Relaxed structures: amorphous Co74B13Ta13

A learned potential made each cell by melting and quenching, and DFT then relaxed it at 0 K.

A cell of the glass, with its volume free (13 B, 74 Co and 13 Ta atoms), relaxed in r2SCAN:
100
Lattice="10.3185 0 0 0 10.3185 0 0 0 10.3185" pbc="T T T"
Co 4.869 2.242 0.064
B 4.653 6.472 0.419
Co 8.284 0.198 0.546
Co 5.428 4.384 0.465
Co 1.013 7.455 0.483
B 6.096 0.833 0.6
Ta 2.452 1.651 0.557
Co 0.188 4.957 0.73
Ta 2.812 4.888 0.772
B 4.524 8.235 0.754
B 9.573 8.455 0.755
Co 0.404 10.3 0.943
Co 6.186 9.304 1.064
Co 7.678 4.325 1.31
Co 6.471 7.011 1.31
Co 2.56 9.336 1.312
Ta 9.701 2.326 1.422
Co 8.811 6.509 1.364
Co 3.238 7.094 1.906
Co 4.56 0.724 2.008
Co 6.795 1.925 2.052
Co 8.147 8.722 2.233
Co 4.137 3.092 2.311
Co 1.472 3.301 2.432
Co 5.079 5.554 2.371
B 6.092 3.739 2.702
Co 0.131 8.805 2.693
Co 4.53 8.859 2.726
Co 9.538 4.574 2.826
Ta 1.023 6.372 2.883
Co 8.765 0.544 3.017
Co 2.954 5.026 3.35
Ta 2.389 0.681 3.385
Co 6.505 10.085 3.411
Co 7.2 5.314 3.601
Co 8.967 6.914 3.604
Co 6.581 7.614 3.713
Co 7.865 3.009 3.753
Co 2.234 8.532 3.874
Co 10.056 2.42 4.127
Ta 5.368 1.844 4.303
Co 2.957 2.908 4.436
Co 5.036 4.369 4.403
Ta 4.196 6.947 4.41
Co 0.18 0.068 4.513
Co 1.078 4.331 4.786
Co 8.194 9.039 4.907
Co 4.454 9.479 4.9
Co 9.175 4.653 5.087
Co 7.953 1.099 5.26
B 3.208 4.693 5.324
Ta 0.127 7.916 5.291
B 6.183 5.876 5.355
B 6.314 10.14 5.509
Co 2.155 6.423 5.598
Co 1.342 1.834 5.687
Co 8.084 6.538 5.706
B 8.656 2.902 5.884
Co 6.803 3.805 5.901
Co 3.532 1.105 6.005
Co 6.134 7.99 6.091
Co 2.197 9.585 6.116
Co 4.242 3.196 6.531
Co 4.549 5.515 6.548
Co 5.988 1.555 6.784
Co 0.112 5.873 6.815
Ta 10.003 0.143 6.977
Co 2.031 4.219 7.017
Co 3.792 7.769 6.997
Co 10.229 2.981 7.203
Co 4.967 9.839 7.205
Co 7.432 9.841 7.155
Co 8.687 7.975 7.352
Co 8.472 4.697 7.462
Co 6.605 6.065 7.471
B 2.824 6.113 7.552
Co 8.106 2.019 7.682
Co 1.874 1.75 7.934
Ta 1.284 7.97 7.906
Co 4.115 1.416 8.339
B 0.192 4.574 8.337
B 3.351 9.268 8.252
Ta 6.062 3.635 8.375
B 8.424 0.169 8.821
Co 3.426 3.595 8.884
Co 4.387 5.733 8.887
Ta 5.616 8.043 8.856
Co 1.665 5.668 9.021
Co 6.416 0.391 9.061
Co 1.818 10.114 9.199
Co 10.014 1.401 9.311
Ta 9.462 6.503 9.257
Co 9.924 9.205 9.273
Co 8.952 3.801 9.497
Co 1.056 3.314 9.655
Co 7.062 5.795 9.697
Co 3.146 7.691 9.681
Co 7.815 8.316 9.926
Co 4.253 10.037 9.991
Co 7.462 2.301 10.142

A cell of the glass, with its volume free (13 B, 74 Co and 13 Ta atoms), relaxed in r2SCAN:
100
Lattice="10.3281 0 0 0 10.3281 0 0 0 10.3281" pbc="T T T"
Co 7.761 7.385 0.046
B 1.395 7.904 0.017
Co 3.375 1.901 0.076
Co 4.133 9.7 0.099
Co 7.829 3.3 0.154
Ta 3.675 4.926 0.197
Co 1.689 10.032 0.318
Co 7.905 0.833 0.581
Co 6.509 9.396 0.563
Co 3.29 7.333 0.804
Ta 9.747 9.072 0.824
Co 10.068 1.598 1.021
Co 1.593 3.519 1.017
Co 1.119 6.065 0.967
Ta 5.416 1.528 1.288
B 1.725 1.523 1.445
Co 5.717 4.122 1.374
Co 9.736 4.148 1.511
Co 7.668 5.44 1.502
Co 5.511 6.602 1.468
Co 3.153 0.251 2.112
Co 9.539 6.767 2.071
Co 4.779 9.002 2.291
Co 3.128 2.649 2.577
Ta 1.814 7.997 2.631
Ta 7.364 8.104 2.643
Co 0.909 0.08 2.729
Co 8.898 0.409 2.702
Ta 7.719 2.825 2.673
Co 3.473 5.186 2.7
Co 6.665 0.147 2.802
Co 0.996 5.115 3.117
Ta 0.271 2.603 3.457
Co 5.133 3.27 3.46
Co 8.941 5.021 3.63
Co 4.278 7.217 3.592
Co 9.731 8.729 3.591
Co 4.6 0.837 3.746
Ta 6.297 5.522 3.684
B 3.42 9.375 4.027
B 8.591 1.44 4.425
Co 2.276 1.211 4.451
Co 2.383 3.656 4.646
Co 0.014 6.878 4.575
Co 2.292 6.192 4.709
Co 5.524 9.239 4.746
Co 10.216 0.403 4.843
Co 6.624 1.47 4.839
Co 7.941 7.167 4.801
Co 7.916 9.807 4.762
Co 1.558 9.066 5.005
Co 8.588 3.232 5.208
Co 4.288 5.135 5.259
Co 4.405 2.422 5.413
Co 6.363 3.794 5.515
Co 0.13 4.761 5.516
B 8.03 5.236 5.533
Co 5.631 7.067 5.738
Co 3.521 7.983 5.699
Co 3.751 0.154 6.043
B 7.029 8.44 5.975
Co 8.753 1.169 6.626
Co 0.245 2.747 6.682
Ta 9.272 8.873 6.66
Co 1.093 0.363 6.783
Co 2.559 2.292 6.752
Co 2.313 4.729 6.755
Co 9.027 6.38 6.845
Ta 1.26 7.105 6.873
Co 6.233 1.988 7.026
Co 6.543 5.355 7.136
B 2.5 9.197 7.123
Co 6.825 10.084 7.075
Co 4.438 3.798 7.236
B 4.299 1.693 7.601
Co 4.75 8.891 7.572
Ta 8.349 3.842 7.726
Co 6.949 7.651 7.817
Ta 4.295 6.255 7.866
Co 0.309 4.928 7.954
B 1.251 1.835 8.232
Co 2.893 0.479 8.483
B 8.049 6.185 8.52
Co 0.808 9.075 8.55
Co 7.73 1.558 8.767
Co 10.016 0.711 8.926
Co 2.289 3.549 8.862
B 6.339 9.215 8.889
Co 2.972 8.352 8.959
Co 5.389 0.695 9.055
Co 2.044 6.2 9.101
Co 9.962 7.209 9.125
Co 8.359 9.374 9.062
Ta 5.599 3.215 9.184
Co 10.145 3.02 9.379
Co 6.456 5.532 9.625
Co 5.256 7.668 9.761
B 0.86 4.703 9.865
Co 9.107 5.243 9.915
B 1.363 1.742 9.999

A cell of the glass, with its volume free (13 B, 74 Co and 13 Ta atoms), relaxed in r2SCAN:
100
Lattice="10.3307 0 0 0 10.3307 0 0 0 10.3307" pbc="T T T"
B 1.179 1.462 0.072
Co 2.346 3.109 0.342
Co 9.46 0.986 0.375
Ta 3.965 5.04 0.406
Co 0.012 7.357 0.4
Co 3.024 0.573 0.613
Co 1.158 9.449 0.586
Co 9.141 5.207 0.741
Co 10.277 3.099 0.781
Co 4.802 2.305 0.953
Co 6.577 5.377 1.118
Co 2.392 6.965 1.134
Ta 7.821 7.593 1.173
Co 5.266 10.188 1.158
Ta 7.667 2.82 1.369
Co 7.602 10.161 1.381
Co 5.046 7.332 1.561
B 9.528 9.471 1.621
Ta 1.269 4.89 1.995
Ta 1.693 1.749 2.487
B 3.507 6.098 2.547
Ta 3.056 8.942 2.528
Co 3.516 3.624 2.611
Ta 10.319 7.506 2.818
Co 9.115 1.035 2.885
Co 4.237 1.077 2.855
Co 9.96 3.258 3.035
Co 5.231 5.288 2.951
Co 0.71 9.813 2.981
Co 5.835 3.036 3.061
Ta 8.161 5.093 3.128
Co 5.649 9.181 3.232
Co 6.729 0.923 3.25
Co 6.635 7.102 3.341
Co 8.123 9.066 3.464
Co 2.002 6.438 3.76
Co 4.316 7.218 4.234
Co 7.882 2.809 4.26
B 3.516 5.245 4.276
Co 1.855 3.909 4.426
B 4.811 4.064 4.422
Co 2.731 0.325 4.599
Co 10.314 5.275 4.606
Co 0.473 1.032 4.721
Co 8.549 7.007 4.689
Co 3.903 2.326 4.769
Co 1.957 8.509 4.773
Co 5.251 0.31 5.049
Co 10.011 9.063 5.05
Co 6.225 5.475 5.135
B 0.465 7.121 5.062
Co 9.929 2.992 5.299
Ta 8.047 0.512 5.47
Co 6.238 8.303 5.494
Co 6.042 2.75 5.696
Co 8.362 4.769 5.854
B 8.223 8.54 5.895
Co 3.859 8.76 5.945
Co 4.087 4.422 6.181
Ta 2.105 2.462 6.445
Ta 2.232 6.105 6.395
B 0.868 8.133 6.45
Co 1.519 10.043 6.668
Co 4.917 6.646 6.816
Co 9.81 6.659 6.812
Co 3.851 0.56 6.901
Co 8.175 2.672 6.88
Co 7.403 6.703 6.869
Co 10.164 1.412 7.01
Co 0.375 4.337 6.978
Co 6.237 0.748 7.287
Co 9.556 9.298 7.328
Co 6.437 4.524 7.449
Co 4.661 2.685 7.684
Co 7.335 8.945 7.713
Co 4.974 8.868 7.92
B 6.663 2.462 8.205
B 4.498 4.959 8.244
Co 8.83 4.958 8.245
Co 2.682 4.103 8.318
Co 8.392 0.765 8.425
Co 0.763 7.969 8.428
Co 2.737 9.472 8.587
Co 2.529 1.602 8.729
Co 0.421 2.823 8.844
Co 3.256 6.671 8.796
Co 0.567 0.216 8.875
Co 8.649 7.11 8.975
Co 4.68 0.639 9.21
Ta 5.988 6.596 9.169
Co 8.377 3.024 9.326
Ta 0.938 5.521 9.349
B 3.95 2.912 9.516
Co 5.913 3.68 9.654
B 2.036 7.887 9.848
Co 6.5 9.066 9.836
Co 9.106 9.228 9.778
B 7.565 4.82 9.872
Co 6.777 1.221 9.975
Co 4.054 8.563 10.232

A cell of the glass, with its volume free (13 B, 74 Co and 13 Ta atoms), relaxed in r2SCAN:
100
Lattice="10.3345 0 0 0 10.3345 0 0 0 10.3345" pbc="T T T"
Co 2.865 3.036 0.077
Co 5.09 1.973 0.307
B 2.82 8.739 0.307
Co 1.362 5.058 0.36
Co 3.652 5.227 0.532
Co 9.524 4.329 0.615
Co 5.915 5.795 0.637
Co 9.556 1.745 0.713
Co 8.293 8.628 0.994
Co 10.266 9.621 0.978
B 1.221 1.069 1.05
Co 4.419 9.999 1.195
Co 7.469 1.16 1.331
Ta 7.183 3.752 1.258
Co 1.339 7.519 1.301
Co 8.192 6.172 1.383
Ta 4.24 7.481 1.723
B 6.669 7.459 1.755
Co 0.729 2.983 1.87
Co 4.798 3.737 1.865
Co 2.119 9.649 1.971
Co 2.98 1.619 2.053
B 2.397 6.026 2.258
Co 2.571 4.007 2.39
Co 6.574 9.475 2.408
Co 5.38 1.33 2.557
Ta 0.024 5.691 2.636
Co 8.876 2.961 2.948
B 8.659 9.558 2.879
Co 6.195 5.84 3.048
Ta 10.292 0.864 3.135
Co 0.123 8.484 3.229
Co 8.171 7.638 3.362
B 6.018 7.854 3.407
Co 6.427 3.168 3.542
Co 4.373 9.398 3.47
Co 3.941 5.434 3.638
Co 2.327 7.627 3.677
Co 7.59 0.863 3.757
B 3.571 1 3.896
Co 8.207 5.087 3.876
Co 4.159 2.994 4.107
Co 1.914 2.366 4.182
Co 2.053 10.108 4.18
Co 1.699 5.011 4.331
Co 5.332 0.922 4.828
Co 4.809 7.226 4.811
Co 6.382 9.164 5.02
B 9.032 1.432 5.085
Ta 10.222 3.578 5.141
Co 7.78 2.986 5.282
Ta 8.971 9.446 5.33
Ta 5.894 4.832 5.421
Ta 10.173 6.617 5.404
Co 7.368 7.101 5.541
Co 0.593 0.888 5.64
Co 3.594 9.087 5.642
Co 2.599 6.597 5.729
Co 1.256 8.717 5.877
Co 3.13 1.279 5.975
Co 3.275 3.845 6.099
Co 7.21 0.95 6.226
Co 8.381 5.107 6.258
Co 5.338 2.565 6.488
B 1.394 5.033 6.498
Co 4.23 5.72 7.011
Co 1.395 2.913 7.103
Co 5.526 7.81 7.073
Ta 5.134 10.254 7.24
B 1.1 0.946 7.483
Ta 9.235 1.659 7.459
Co 7.301 3.485 7.52
Co 6.638 5.867 7.639
Co 3.135 7.869 7.576
Co 7.611 9.322 7.576
Co 10.226 9.484 7.587
Co 0.961 6.877 7.744
Co 8.771 7.174 7.67
Co 2.549 10.072 7.885
Ta 9.989 4.709 8.104
Co 3.921 2.015 8.342
Co 2.531 4.612 8.516
Co 6.559 1.457 8.696
B 2.037 1.814 8.729
Ta 5.316 4.011 9.05
Co 4.638 6.483 9.085
B 9.267 8.581 9.207
B 4.692 0.45 9.441
Co 0.536 0.631 9.402
Co 7.851 5.177 9.434
Co 1.139 8.683 9.436
Co 4.352 8.807 9.379
Co 8.53 0.142 9.494
Co 8.321 2.802 9.506
Ta 6.921 7.614 9.542
Co 0.645 3.013 9.56
Co 2.473 6.877 9.66
Co 2.789 0.477 10.143
Co 9.86 6.796 10.068
Co 6.379 9.963 10.251
